Relaxed structures from a DFT study of the asymmetric 48.2° grain boundary (5 -7 1)/(-1 -1 1) (Σ15) in L12 Al3Li

They can include metastable forms and reference structures, such as a clean host or a free molecule. Learned potentials proposed many of the starting structures, and made any amorphous part.

A form of the boundary (204 Al and 68 Li atoms), relaxed in r2SCAN:
272
Lattice="9.8003 0 -0.0051 4.9001 14.1455 -0.0135 1.9437 -6.941 32.1435" pbc="T T T"
Al 0 0 0
Al 4.9 0 0
Li 2.45 7.073 0
Al 7.35 7.073 0
Al 4.085 4.799 0.456
Li 8.982 4.807 0.458
Al 6.539 11.879 0.454
Al 11.435 11.879 0.468
Li 5.714 2.543 0.937
Al 10.618 2.547 0.925
Al 8.17 9.621 0.935
Al 13.066 9.622 0.939
Li 2.449 0.28 1.374
Al 7.349 0.268 1.388
Al 4.896 7.349 1.388
Al 9.795 7.354 1.376
Al 6.534 5.077 1.839
Al 11.434 5.088 1.809
Al 8.986 12.153 1.837
Li 13.885 12.151 1.829
Al 3.27 2.829 2.323
Al 8.163 2.823 2.334
Al 5.716 9.892 2.324
Li 10.614 9.903 2.347
Al 9.806 0.549 2.764
Al 4.9 0.556 2.776
Li 7.349 7.631 2.76
Al 12.241 7.635 2.768
Li 4.083 5.358 3.223
Al 8.975 5.366 3.237
Al 6.532 12.432 3.245
Al 11.424 12.419 3.267
Al 5.713 3.096 3.717
Li 10.627 3.116 3.669
Al 8.17 10.186 3.722
Al 13.064 10.177 3.743
Al 2.439 0.808 4.113
Li 7.337 0.812 4.123
Al 4.895 7.898 4.139
Al 9.787 7.898 4.158
Al 11.422 5.623 4.535
Al 13.904 12.68 4.535
Al 6.535 5.628 4.594
Li 8.981 12.679 4.564
Al 8.193 3.369 5.15
Li 5.723 10.441 5.15
Al 3.254 3.408 5.159
Al 10.632 10.467 5.2
Al 4.864 1.154 5.52
Al 9.78 1.163 5.475
Al 7.353 8.225 5.503
Li 12.253 8.238 5.51
Al 4.059 5.919 5.998
Al 1.586 -1.211 6.052
Al 6.465 -1.161 6.101
Li 8.935 5.872 6.055
Li 5.746 3.688 6.607
Al 10.63 3.663 6.592
Al 8.133 10.729 6.63
Al 13.108 10.745 6.633
Al 2.355 1.359 6.834
Al 7.283 1.367 6.844
Al 9.69 8.448 6.86
Al 4.877 8.453 6.861
Al 8.947 -0.808 7.128
Al 11.453 6.251 7.106
Al 4.036 -0.818 7.152
Al 6.487 6.333 7.217
Al 5.781 10.803 8.255
Li 10.693 10.754 8.297
Li 8.317 3.638 8.376
Li 3.354 3.693 8.356
Al 1.027 -0.656 9.07
Al 5.942 -0.572 9.051
Al 5.953 2.164 9.118
Al 10.796 2.177 9.119
Al 8.364 6.438 9.143
Li 3.513 6.482 9.057
Al 13.199 9.307 9.07
Al 8.418 0.806 9.249
Al 10.701 4.96 9.23
Al 10.8 7.869 9.206
Li 8.303 9.259 9.157
Al 8.166 11.992 9.25
Li 3.445 0.775 9.271
Al 5.904 4.906 9.309
Al 5.866 7.962 9.296
Li 13.212 12.02 9.293
Li 5.091 -2.072 11.375
Al 7.496 -0.655 11.448
Al 5.076 0.767 11.449
Al 2.577 2.209 11.447
Al 7.492 2.208 11.437
Al 9.922 3.571 11.449
Al 7.525 5.017 11.442
Al 12.392 4.99 11.413
Al 12.432 7.829 11.449
Al 9.98 -2.04 11.451
Al 2.601 -0.638 11.486
Li 9.968 0.762 11.495
Li 5.003 3.565 11.479
Al 5.04 6.41 11.462
Li 9.956 6.436 11.489
Al 7.508 7.84 11.476
Li 5.046 9.305 11.48
Al 9.978 9.262 11.469
Al 12.41 10.634 11.471
Al 7.517 10.654 11.498
Li 11.583 3.598 13.748
Al 11.592 6.414 13.748
Li 1.779 -2.062 13.782
Al 6.679 -2.076 13.767
Al 4.239 -0.664 13.756
Al 9.139 -0.66 13.76
Li 6.684 0.758 13.754
Al 11.595 0.776 13.762
Al 4.233 2.171 13.775
Al 9.131 2.173 13.774
Al 6.675 3.591 13.757
Al 4.231 4.999 13.768
Al 9.144 5.01 13.768
Li 6.687 6.419 13.763
Al 9.15 7.845 13.768
Al 14.036 7.835 13.771
Al 6.68 9.242 13.79
Li 11.594 9.239 13.78
Al 9.136 10.665 13.758
Al 14.025 10.674 13.765
Al 3.412 -2.071 16.068
Li 8.308 -2.066 16.067
Al 5.862 -0.653 16.069
Al 10.763 -0.648 16.062
Li 3.412 0.758 16.07
Al 8.314 0.763 16.071
Al 5.859 2.169 16.071
Al 10.763 2.179 16.067
Li 8.314 3.59 16.07
Al 13.214 3.59 16.064
Al 5.865 5.001 16.072
Al 10.769 5.01 16.068
Al 8.314 6.416 16.068
Li 13.216 6.421 16.069
Al 5.865 7.827 16.077
Al 10.766 7.832 16.071
Li 8.32 9.245 16.072
Al 13.215 9.251 16.072
Al 10.764 10.662 16.056
Al 15.664 10.662 16.051
Al 9.947 -2.062 18.349
Al 2.603 -3.494 18.374
Al 7.491 -3.486 18.382
Li 5.033 -2.06 18.359
Al 2.591 -0.655 18.369
Al 7.477 -0.666 18.371
Al 5.035 0.765 18.391
Li 9.941 0.761 18.376
Al 7.483 2.169 18.371
Al 12.397 2.181 18.371
Li 5.044 3.581 18.391
Al 9.952 3.588 18.382
Al 7.497 5.006 18.365
Al 12.395 5.008 18.364
Al 5.033 6.404 18.377
Li 9.943 6.421 18.385
Al 7.488 7.839 18.379
Al 12.388 7.843 18.383
Li 14.848 9.242 18.357
Al 9.948 9.255 18.372
Al 9.11 -3.474 20.641
Li 6.66 6.418 20.644
Al 4.217 -3.454 20.668
Al 6.649 -2.082 20.67
Li 11.582 -2.125 20.659
Al 9.119 -0.661 20.663
Al 4.195 -0.65 20.69
Li 6.671 0.744 20.65
Al 11.587 0.77 20.677
Al 4.235 2.189 20.726
Al 9.103 2.163 20.697
Al 6.705 3.609 20.691
Li 11.625 3.614 20.66
Al 9.136 4.971 20.702
Al 14.051 4.971 20.692
Al 11.551 6.413 20.69
Al 9.132 7.835 20.691
Al 14.026 7.818 20.653
Al 6.647 9.22 20.688
Li 11.536 9.251 20.764
Li 3.416 -4.841 22.846
Al 10.762 -0.783 22.843
Al 10.723 2.274 22.83
Al 8.462 -4.813 22.889
Al 5.827 -0.69 22.934
Al 5.926 2.219 22.909
Al 8.21 6.373 22.89
Li 13.182 6.405 22.868
Li 8.324 -2.08 22.982
Al 8.263 0.741 22.996
Al 5.831 5.003 23.02
Al 10.675 5.016 23.021
Al 3.429 -2.128 23.069
Li 13.115 0.698 23.082
Al 10.685 7.751 23.089
Al 15.601 7.835 23.069
Li 5.935 -3.574 23.842
Li 8.311 3.542 23.763
Li 13.274 3.487 23.783
Al 10.846 -3.624 23.884
Al 10.14 0.846 24.922
Al 5.174 0.928 25.033
Al 7.68 7.987 25.012
Al 12.591 7.997 24.987
Al 6.937 -1.268 25.279
Al 11.751 -1.273 25.278
Al 9.345 5.812 25.295
Al 14.273 5.821 25.305
Al 3.519 -3.565 25.506
Al 8.495 -3.549 25.509
Al 5.997 3.517 25.547
Li 10.881 3.491 25.532
Al 10.163 8.34 26.038
Li 7.692 1.307 26.084
Al 12.568 1.26 26.141
Al 15.041 8.39 26.087
Li 4.374 -1.059 26.629
Al 9.275 -1.046 26.637
Al 11.764 6.025 26.62
Al 6.847 6.016 26.664
Al 5.996 -3.288 26.94
Li 10.904 -3.262 26.989
Al 8.434 3.811 26.989
Al 13.373 3.771 26.98
Al 10.093 1.551 27.545
Al 2.724 -5.501 27.604
Li 7.646 -5.499 27.575
Al 5.205 1.556 27.604
Al 6.84 -0.719 27.981
Al 11.733 -0.719 28
Li 9.291 6.367 28.016
Al 14.189 6.371 28.026
Al 3.563 -2.998 28.397
Al 8.457 -3.007 28.417
Al 10.915 4.083 28.422
Li 6.001 4.063 28.47
Al 10.095 -5.252 28.894
Al 5.203 -5.239 28.872
Al 7.652 1.814 28.902
Li 12.544 1.822 28.916
Al 4.386 -0.456 29.371
Li 9.278 -0.452 29.379
Al 6.822 6.63 29.375
Al 11.727 6.624 29.363
Li 6.013 -2.724 29.792
Al 10.912 -2.713 29.815
Al 8.464 4.357 29.805
Al 13.357 4.35 29.816
Li 2.742 -4.971 30.31
Al 7.641 -4.974 30.302
Al 5.194 2.092 30.33
Al 10.094 2.102 30.3
Al 6.833 -0.175 30.763
Al 11.732 -0.169 30.751
Al 9.279 6.911 30.751
Li 14.179 6.899 30.765
Al 3.562 -2.442 31.2
Al 8.458 -2.442 31.204
Al 6.009 4.632 31.214
Li 10.913 4.636 31.202
Al 5.192 -4.699 31.671
Al 10.088 -4.7 31.685
Li 7.645 2.373 31.681
Al 12.542 2.381 31.683

A form of the boundary (192 Al and 64 Li atoms), relaxed in r2SCAN:
256
Lattice="9.8003 0 0.0092 4.9001 14.1455 -0.0005 -4.4285 2.1355 30.3274" pbc="T T T"
Al 0 0 0
Li 2.45 7.073 0
Li 8.987 4.809 0.444
Al 4.083 4.804 0.459
Al 6.532 11.888 0.466
Al 11.429 11.881 0.455
Al 0.821 2.545 0.915
Li 5.717 2.534 0.905
Al 3.268 9.606 0.918
Al 8.171 9.615 0.907
Li 2.457 0.296 1.422
Al 7.358 0.273 1.39
Al 4.898 7.356 1.407
Al 9.813 7.361 1.412
Al 6.541 5.087 1.828
Li 4.085 12.164 1.839
Al 8.986 12.164 1.838
Al 1.631 5.095 1.856
Al 8.164 2.82 2.306
Al 5.712 9.9 2.32
Li 10.626 9.896 2.318
Al 3.253 2.815 2.352
Li 7.364 7.65 2.743
Al 0.018 0.577 2.791
Al 4.904 0.561 2.795
Al 2.445 7.628 2.804
Li 4.075 5.357 3.195
Al 8.978 5.352 3.188
Al 6.536 12.438 3.222
Al 11.441 12.44 3.219
Li 0.819 3.071 3.648
Al 5.729 3.07 3.594
Al 8.167 10.163 3.623
Al 3.274 10.165 3.672
Li 7.373 0.826 4.188
Al 4.94 7.908 4.226
Al 2.475 0.848 4.3
Al 9.807 7.953 4.253
Al 6.529 5.7 4.536
Al 1.616 5.687 4.615
Al 4.083 12.769 4.581
Li 8.99 12.769 4.582
Al 8.123 3.341 5.062
Li 5.678 10.412 5.105
Al 10.596 10.477 5.099
Al 3.198 3.379 5.182
Al 0.012 1.114 5.718
Al 4.947 1.142 5.664
Li 2.5 8.225 5.709
Al 7.375 8.208 5.659
Al 4.051 5.88 5.92
Al 8.906 5.914 5.91
Al 6.427 12.953 5.954
Al 11.437 13.007 5.952
Al 0.72 3.72 6.239
Al 5.713 3.723 6.19
Al 8.173 10.799 6.203
Al 3.246 10.857 6.288
Li 2.633 1.142 7.337
Li 5.088 8.211 7.4
Li 9.961 8.226 7.455
Li 7.551 1.144 7.551
Li 7.737 3.945 8.035
Al 2.774 3.875 8.125
Li 10.134 10.998 8.112
Al 2.786 6.668 8.216
Al 7.574 6.765 8.197
Al 5.192 10.983 8.204
Al 9.999 13.836 8.189
Al 5.24 5.36 8.33
Al 7.502 9.488 8.335
Al 7.621 12.447 8.307
Al 5.161 13.83 8.277
Al 0.331 2.42 8.437
Al 5.112 2.408 8.407
Li 10.094 5.361 8.351
Al 2.734 9.457 8.402
Al 12.538 12.488 8.379
Al 6.834 2.488 10.532
Al 1.92 5.294 10.537
Al 9.208 6.744 10.529
Al 4.324 6.754 10.527
Al 9.228 9.53 10.501
Al 4.361 9.552 10.535
Al 11.684 10.955 10.546
Al 9.254 12.366 10.542
Al 4.339 1.012 10.606
Al -0.576 1.05 10.582
Li 1.954 2.481 10.578
Al 4.349 3.911 10.58
Al 9.249 3.884 10.575
Li 6.818 5.313 10.578
Li 1.83 8.097 10.566
Al 6.754 8.119 10.56
Li 6.794 10.966 10.589
Al 4.353 12.364 10.597
Al 6.787 13.797 10.575
Li 11.675 13.809 10.585
Al 5.968 1.078 12.847
Al 3.505 8.136 12.85
Li 8.412 8.138 12.843
Al 1.068 1.054 12.857
Al 3.522 2.472 12.882
Li 8.417 2.486 12.879
Al 1.067 3.887 12.86
Al 5.971 3.886 12.856
Li 3.506 5.316 12.86
Al 8.431 5.321 12.861
Al 1.059 6.716 12.867
Al 5.958 6.716 12.866
Al 5.974 9.546 12.869
Al 10.857 9.547 12.86
Li 3.516 10.949 12.867
Al 8.431 10.957 12.851
Al 5.98 12.378 12.872
Al 10.869 12.376 12.873
Al 3.522 13.779 12.886
Li 8.429 13.778 12.896
Al 0.245 2.474 15.164
Li 5.149 2.478 15.162
Al 2.695 3.894 15.163
Al 7.603 3.898 15.158
Li 0.248 5.307 15.165
Al 5.149 5.308 15.163
Al 2.697 6.725 15.164
Al 7.599 6.722 15.164
Al 0.25 8.135 15.166
Li 5.15 8.135 15.166
Al 2.701 9.548 15.169
Al 7.604 9.545 15.169
Al 5.151 10.962 15.17
Li 10.053 10.963 15.167
Al 2.697 12.373 15.174
Al 7.605 12.376 15.169
Li 5.151 13.792 15.17
Al 10.055 13.796 15.169
Al 2.7 15.208 15.166
Al 7.6 15.208 15.166
Li 1.872 2.492 17.436
Al 6.778 2.491 17.446
Al -0.569 3.894 17.459
Al 4.32 3.892 17.46
Al 1.87 5.313 17.481
Li 6.784 5.321 17.465
Al -0.556 6.723 17.472
Al 4.327 6.724 17.463
Li 1.888 8.132 17.489
Al 6.795 8.134 17.482
Al 4.342 9.554 17.466
Al 9.241 9.554 17.465
Al 1.87 10.949 17.472
Li 6.794 10.954 17.472
Al 4.329 12.384 17.476
Al 9.233 12.383 17.473
Li 1.883 13.784 17.453
Al 6.779 13.798 17.451
Al 4.332 15.192 17.485
Al 9.232 15.216 17.476
Li -1.375 2.461 19.748
Al 5.947 3.906 19.735
Li 3.506 5.304 19.743
Al 5.961 15.258 19.726
Al 3.514 2.473 19.757
Al 1.046 3.904 19.79
Al -1.384 5.315 19.786
Al 1.072 6.74 19.831
Al 5.94 6.718 19.797
Al 3.546 8.151 19.772
Li 8.471 8.173 19.766
Al 1.093 9.527 19.803
Al 5.976 9.517 19.805
Li 3.483 10.957 19.754
Al 8.38 10.976 19.796
Al 1.051 12.387 19.758
Al 5.951 12.359 19.752
Al 3.466 13.782 19.8
Li 8.346 13.789 19.754
Al 10.876 15.22 19.75
Al 7.566 6.813 21.93
Al 9.969 13.85 21.895
Al 5.189 13.862 21.925
Al -2.237 3.783 21.953
Al 2.68 3.823 22.025
Al 2.799 6.782 21.997
Li 0.206 10.909 21.981
Al 5.06 10.911 22.002
Al 0.302 2.434 22.143
Al 5.139 2.44 22.055
Al 5.108 5.287 22.128
Al 2.727 9.506 22.136
Al 7.514 9.602 22.116
Li 0.166 5.272 22.221
Al 7.526 12.395 22.207
Li 2.563 12.325 22.297
Li 2.75 15.126 22.781
Li 0.339 8.044 22.878
Li 5.212 8.059 22.933
Li 7.667 15.128 22.996
Al 7.054 5.414 24.045
Al 2.127 5.471 24.13
Al 4.588 12.547 24.142
Al 9.58 12.551 24.093
Al -1.137 3.263 24.38
Al 3.874 3.318 24.378
Al 1.394 10.356 24.422
Al 6.249 10.39 24.412
Li 7.801 8.045 24.623
Al 10.288 15.156 24.615
Al 2.925 8.062 24.673
Al 5.353 15.128 24.668
Al -0.296 5.793 25.233
Li 4.622 5.858 25.228
Al 7.102 12.891 25.15
Al 2.177 12.93 25.27
Al 8.684 10.583 25.717
Li 1.31 3.502 25.751
Al 6.217 3.501 25.751
Al 3.772 10.57 25.796
Al 7.826 15.422 26.032
Al 0.494 8.317 26.079
Al 5.361 8.362 26.106
Li 2.927 15.444 26.144
Al 2.133 6.107 26.709
Al 7.027 6.105 26.66
Al 4.571 13.2 26.739
Li 9.481 13.199 26.684
Al -1.14 3.83 27.113
Al 3.765 3.832 27.11
Al 1.323 10.918 27.145
Li 6.225 10.913 27.137
Al 7.855 8.642 27.528
Al 5.396 15.709 27.537
Al 10.283 15.693 27.542
Li 2.936 8.62 27.589
Li -0.325 6.374 28.014
Al 4.589 6.37 28.013
Al 2.137 13.45 28.026
Al 7.048 13.456 27.98
Al 1.314 4.106 28.494
Li 6.216 4.106 28.494
Al 3.76 11.183 28.505
Al 8.67 11.176 28.476
Al 0.487 8.91 28.92
Al 5.402 8.914 28.926
Al 2.943 15.997 28.943
Li 7.844 15.974 28.91
Al 2.13 6.655 29.425
Al 7.032 6.664 29.414
Li 4.583 13.736 29.427
Al 9.48 13.726 29.417
Al -1.129 4.389 29.877
Al 3.769 4.382 29.866
Li 1.313 11.461 29.889
Al 6.217 11.466 29.873
Al 0.472 2.136 30.327
Al 2.922 9.208 30.327

A form of the boundary (207 Al and 69 Li atoms), relaxed in r2SCAN:
276
Lattice="9.8003 0 0 4.9001 14.1455 -0.0131 -2.8568 4.928 32.6251" pbc="T T T"
Al 0 0 0
Al 4.9 0 0
Li 2.45 7.073 0
Al 7.35 7.073 0
Al 4.081 4.815 0.451
Li 8.982 4.822 0.454
Al 6.524 11.874 0.451
Al 11.433 11.873 0.468
Li 5.714 2.532 0.901
Al 0.81 2.551 0.904
Al 3.274 9.607 0.93
Al 8.17 9.611 0.908
Li 2.45 0.293 1.394
Al 7.35 0.272 1.391
Al 4.909 7.352 1.418
Al 9.813 7.359 1.418
Al 1.63 5.095 1.834
Al 6.541 5.072 1.824
Al 8.988 12.151 1.833
Li 4.084 12.164 1.853
Al 3.252 2.827 2.319
Al 8.175 2.816 2.313
Al 5.724 9.883 2.322
Li 10.63 9.881 2.324
Al 0.024 0.566 2.805
Al 4.889 0.571 2.78
Al 2.47 7.634 2.781
Li 7.381 7.624 2.764
Al 8.974 5.335 3.213
Li 4.081 5.354 3.194
Al 6.527 12.418 3.204
Al 11.431 12.436 3.226
Li 0.812 3.081 3.623
Al 5.717 3.067 3.606
Al 8.172 10.152 3.619
Al 3.284 10.157 3.678
Li 7.374 0.813 4.192
Al 2.446 0.856 4.232
Al 4.95 7.901 4.24
Al 9.813 7.939 4.242
Al 6.546 5.683 4.521
Al 1.628 5.679 4.556
Al 4.095 12.755 4.596
Li 8.995 12.768 4.564
Al 3.211 3.365 5.122
Li 5.699 10.393 5.129
Al 10.612 10.448 5.086
Al 8.107 3.304 5.155
Al -0.014 1.103 5.706
Li 4.951 1.14 5.707
Li 2.49 8.202 5.69
Al 7.397 8.168 5.686
Al 4.034 5.9 5.927
Li 8.936 5.874 5.899
Al 6.475 12.98 5.903
Al 11.438 12.944 5.981
Al 0.783 3.705 6.215
Al 5.664 3.756 6.192
Al 8.208 10.777 6.189
Al 3.244 10.829 6.293
Li 2.557 1.164 7.306
Li 9.939 8.196 7.422
Li 5.073 8.166 7.459
Li 12.426 15.229 7.575
Al 2.729 3.867 8.136
Al 7.652 3.863 8.086
Li 10.108 10.947 8.143
Al 2.678 6.663 8.193
Al 7.572 6.689 8.201
Al 5.147 10.948 8.242
Al 5.131 13.77 8.24
Al 10.006 13.788 8.198
Al 5.173 5.339 8.338
Al 10.038 5.354 8.349
Al 7.486 9.497 8.323
Al 7.598 12.422 8.275
Al 0.155 2.381 8.366
Al 5.071 2.38 8.388
Al 2.697 9.434 8.411
Al 12.513 12.423 8.417
Li 1.888 2.444 10.52
Al 6.8 2.476 10.494
Al 1.885 5.268 10.545
Al 4.267 6.735 10.514
Al 6.717 8.087 10.52
Al 4.32 9.528 10.544
Al 9.188 9.512 10.511
Al 9.218 12.334 10.531
Al 6.755 13.779 10.545
Al 4.303 3.867 10.565
Al 9.209 3.881 10.555
Li 6.763 5.288 10.578
Al 9.168 6.749 10.56
Li 1.803 8.084 10.579
Li 6.756 10.947 10.588
Al 11.648 10.916 10.569
Al 4.306 12.338 10.615
Li 11.634 13.788 10.585
Al 9.19 15.134 10.595
Al 4.285 15.163 10.568
Al 1.026 3.866 12.838
Al 5.935 3.855 12.844
Al 3.47 8.11 12.85
Al 8.382 10.927 12.847
Al 5.923 15.183 12.838
Al 10.823 15.198 12.849
Al 3.477 2.444 12.871
Li 8.374 2.458 12.876
Li 3.481 5.288 12.867
Al 8.389 5.295 12.854
Al 1.02 6.689 12.869
Al 5.922 6.689 12.855
Li 8.356 8.122 12.851
Al 5.926 9.525 12.861
Al 10.813 9.52 12.864
Li 3.474 10.93 12.876
Al 5.943 12.362 12.868
Al 10.821 12.359 12.869
Li 8.382 13.749 12.889
Al 3.475 13.767 12.884
Al 0.21 2.444 15.156
Li 5.111 2.453 15.162
Al 2.658 3.862 15.165
Al 7.555 3.866 15.163
Li 0.207 5.272 15.151
Al 5.109 5.28 15.156
Al 2.659 6.691 15.157
Al 7.552 6.697 15.152
Li 5.103 8.112 15.165
Al 10 8.103 15.163
Al 2.657 9.527 15.163
Al 7.559 9.52 15.157
Al 5.105 10.935 15.162
Li 10.011 10.937 15.167
Al 7.564 12.348 15.172
Al 2.659 12.359 15.172
Li 5.114 13.767 15.162
Al 10.017 13.773 15.167
Al 7.554 15.181 15.165
Al 12.461 15.182 15.171
Al -0.618 3.861 17.458
Al 4.29 3.863 17.465
Al 1.827 5.27 17.462
Li 6.729 5.276 17.468
Al 4.28 6.695 17.458
Al 9.185 6.685 17.458
Li 1.832 8.106 17.463
Al 6.739 8.108 17.468
Al 4.285 9.523 17.473
Al 9.186 9.516 17.467
Al 1.843 10.94 17.466
Li 6.741 10.931 17.465
Al 4.292 12.346 17.477
Al 9.184 12.353 17.473
Al 6.735 13.763 17.473
Li 11.637 13.771 17.479
Al 4.289 15.177 17.467
Al 9.186 15.181 17.464
Li 6.733 16.59 17.468
Al 11.634 16.6 17.474
Li 3.462 5.295 19.741
Al 8.369 5.277 19.745
Al 1.021 3.845 19.781
Al 5.921 3.86 19.791
Al 1.022 6.684 19.761
Al 5.901 6.681 19.761
Al 3.461 8.116 19.783
Li 8.369 8.114 19.754
Al 1.031 9.523 19.766
Al 5.918 9.518 19.769
Li 3.488 10.921 19.778
Al 8.374 10.933 19.78
Al 5.922 12.354 19.775
Al 10.824 12.355 19.761
Al 3.455 13.748 19.776
Li 8.363 13.755 19.763
Al 5.909 15.189 19.786
Al 10.818 15.177 19.792
Li 3.47 16.585 19.754
Al 8.367 16.599 19.759
Al 2.654 3.91 22.035
Li 0.209 5.255 22.044
Al 7.537 6.706 22.015
Li 5.087 8.096 22.042
Al 7.558 3.881 22.061
Al 5.089 5.265 22.085
Al 2.626 6.709 22.099
Al 0.195 8.127 22.061
Al 2.656 9.532 22.118
Al 7.524 9.516 22.085
Al 5.127 10.957 22.11
Li 10.041 10.959 22.051
Al 2.675 12.295 22.069
Al 7.577 12.309 22.115
Li 5.081 13.755 22.051
Al 9.959 13.775 22.085
Al 2.635 15.162 22.075
Al 7.541 15.176 22.065
Al 5.044 16.567 22.136
Li 9.956 16.599 22.11
Al -0.669 6.62 24.213
Al 9.147 9.609 24.218
Al 6.772 16.663 24.242
Al 4.358 9.547 24.306
Al 1.806 13.69 24.281
Al 6.671 13.704 24.292
Al 11.689 16.663 24.264
Al 1.838 5.255 24.432
Al 6.712 5.273 24.39
Al 4.246 6.622 24.355
Al 6.697 8.096 24.388
Al 4.271 12.354 24.429
Al 9.166 12.38 24.437
Li 1.736 8.096 24.487
Al 4.192 15.181 24.543
Al 9.114 15.176 24.494
Li -0.582 3.814 25.054
Li 1.904 10.848 25.208
Li 6.771 10.877 25.17
Li 9.287 17.879 25.324
Al 8.6 8.214 26.336
Al 3.636 8.266 26.441
Al 6.18 15.287 26.438
Al 11.061 15.338 26.415
Al 0.406 6.099 26.648
Al 5.368 6.064 26.726
Al 7.81 13.143 26.703
Li 2.908 13.169 26.731
Li 9.354 10.841 26.94
Al 4.446 10.876 26.944
Li 6.893 17.904 26.923
Al 11.858 17.94 26.924
Al 1.231 8.596 27.544
Li 6.145 8.651 27.501
Al 3.737 15.739 27.475
Al 8.633 15.679 27.508
Al 7.749 6.288 28.034
Li 2.849 6.275 28.066
Al 5.297 13.36 28.109
Al 10.216 13.364 28.074
Al 2.031 11.104 28.388
Al 6.894 11.142 28.39
Li 4.469 18.23 28.438
Al 9.398 18.188 28.398
Al 3.672 8.891 29.011
Al 8.559 8.887 28.952
Al 6.127 15.976 29.024
Li 11.032 15.962 29.007
Al 0.413 6.607 29.403
Al 5.317 6.625 29.426
Al 2.87 13.709 29.417
Li 7.763 13.689 29.436
Al 9.373 11.409 29.849
Al 6.955 18.472 29.85
Al 11.82 18.477 29.824
Li 4.463 11.419 29.866
Li 1.214 9.162 30.306
Al 6.12 9.16 30.307
Al 3.669 16.228 30.317
Al 8.592 16.217 30.31
Al 2.856 6.892 30.797
Li 7.76 6.88 30.777
Al 10.214 13.948 30.796
Al 5.303 13.971 30.806
Al 2.03 11.684 31.211
Al 6.934 11.692 31.212
Al 4.494 18.772 31.239
Li 9.393 18.751 31.236
Al 3.673 9.432 31.722
Al 8.57 9.436 31.7
Li 6.129 16.512 31.729
Al 11.033 16.493 31.726
Al 0.411 7.17 32.161
Al 5.319 7.169 32.179
Li 2.862 14.222 32.176
Al 7.763 14.228 32.179
